Relaxed crystal structures

Ti3VC2Sb2 (P3m1), relaxed in r2SCAN:
{"group": "P3m1", "cell": {"a": 3.234, "c": 12.841}, "sites": [["Ti", "1a", 0, 0, 0], ["Ti", "1a", 0, 0, 0.3449], ["Ti", "1b", "1/3", "2/3", 0.514], ["V", "1b", "1/3", "2/3", 0.8436], ["C", "1c", "2/3", "1/3", 0.4291], ["C", "1c", "2/3", "1/3", 0.9181], ["Sb", "1a", 0, 0, 0.6851], ["Sb", "1b", "1/3", "2/3", 0.1733]]}

Ti4GaC2 (R-3m), relaxed in r2SCAN:
{"group": "R-3m", "cell": {"a": 3.069, "c": 34.78}, "sites": [["Ga", "3a", 0, 0, 0], ["Ti", "6c", 0, 0, 0.3977], ["Ti", "6c", 0, 0, 0.2038], ["C", "6c", 0, 0, 0.0975]]}
